Relaxed point defects in Y5Pb3 (P63/mcm)

Each is one defect in a periodic cell, named by the atoms that it adds and removes. Nearby atoms may have rearranged, and its site needn't be the most stable one. Unless it was free, the lattice is the bulk crystal's, which may come from another functional.

One Y vacancy (Pb18Y29), relaxed in r2SCAN:
47
Lattice="9.0321 0 -6.6618 -4.5161 7.8221 -6.6618 4.5161 7.8221 6.6618" pbc="T T T"
Y 5.606 9.681 -8.356
Pb 7.234 12.571 -8.376
Pb 7.22 3.082 -8.285
Y 5.628 5.937 -8.273
Pb -0.959 7.81 -8.316
Y 2.369 7.824 -8.335
Y 0.033 10.41 -6.662
Y 0 5.215 -6.603
Y 7.956 1.905 -5.051
Y 6.704 7.801 -5.051
Pb 6.279 4.711 -5.038
Y 3.451 5.949 -4.968
Y -2.361 7.836 -4.968
Pb 9.973 7.85 -5.038
Y 3.441 9.68 -4.989
Pb 6.284 10.909 -5.008
Pb 1.789 12.57 -5.008
Y 7.961 13.784 -4.989
Pb 1.762 3.094 -4.948
Pb 0.956 7.802 -4.948
Y 9.032 5.215 -3.56
Y 4.516 2.592 -3.331
Y 0.013 10.437 -3.331
Y 9.019 10.437 -3.331
Y 4.516 13.037 -3.331
Y 0 5.215 -3.102
Pb 7.27 3.094 -1.714
Y 5.581 5.949 -1.694
Pb 8.077 7.802 -1.714
Y 11.393 7.836 -1.694
Y 5.591 9.68 -1.673
Pb 2.748 10.909 -1.654
Pb 7.243 12.57 -1.654
Y 1.071 13.784 -1.673
Y 1.076 1.905 -1.611
Pb 2.753 4.711 -1.624
Y 2.328 7.801 -1.611
Pb -0.94 7.85 -1.624
Y 9.032 5.215 -0.059
Y 8.999 10.41 0
Y 0 10.468 0
Pb 1.812 3.082 1.624
Y 3.404 5.937 1.611
Y 6.663 7.824 1.673
Pb 9.991 7.81 1.654
Y 3.426 9.681 1.694
Pb 1.798 12.571 1.714

One Pb vacancy (Pb17Y30, net moment 5.9 μB), relaxed in r2SCAN:
47
Lattice="9.0321 0 -6.6618 -4.5161 7.8221 -6.6618 4.5161 7.8221 6.6618" pbc="T T T"
Y 2.364 7.822 -8.422
Pb 7.253 3.084 -8.348
Y 5.601 5.952 -8.336
Pb -0.935 7.822 -8.277
Y 5.601 9.692 -8.336
Pb 7.253 12.56 -8.348
Y 4.511 2.616 -6.659
Y 9.015 5.198 -6.666
Y 9.015 10.446 -6.666
Y 4.511 13.028 -6.659
Y 0.058 5.26 -6.646
Y 0.058 10.384 -6.646
Y 7.958 1.88 -5.008
Pb 1.779 3.067 -4.994
Pb 6.252 4.764 -4.997
Y 3.336 5.991 -4.994
Y -2.337 7.822 -4.993
Y 6.641 7.822 -5.006
Pb 9.978 7.822 -5.003
Y 3.336 9.653 -4.994
Pb 6.252 10.88 -4.997
Pb 1.779 12.577 -4.994
Y 7.958 13.764 -5.008
Y 4.504 2.63 -3.321
Y 0.056 5.249 -3.337
Y 9.022 5.219 -3.339
Y 0.056 10.395 -3.337
Y 9.022 10.425 -3.339
Y 4.504 13.014 -3.321
Y 1.083 1.871 -1.66
Pb 7.261 3.081 -1.682
Y 5.598 5.948 -1.659
Pb -0.936 7.822 -1.716
Pb 8.069 7.822 -1.664
Y 11.381 7.822 -1.663
Y 5.598 9.696 -1.659
Pb 7.261 12.563 -1.682
Y 1.083 13.773 -1.66
Pb 2.746 4.734 -1.623
Y 2.367 7.822 -1.572
Pb 2.746 10.91 -1.623
Pb 1.796 3.078 1.667
Y 3.43 5.943 1.678
Y 6.682 7.822 1.676
Pb 9.996 7.822 1.666
Y 3.43 9.701 1.678
Pb 1.796 12.566 1.667
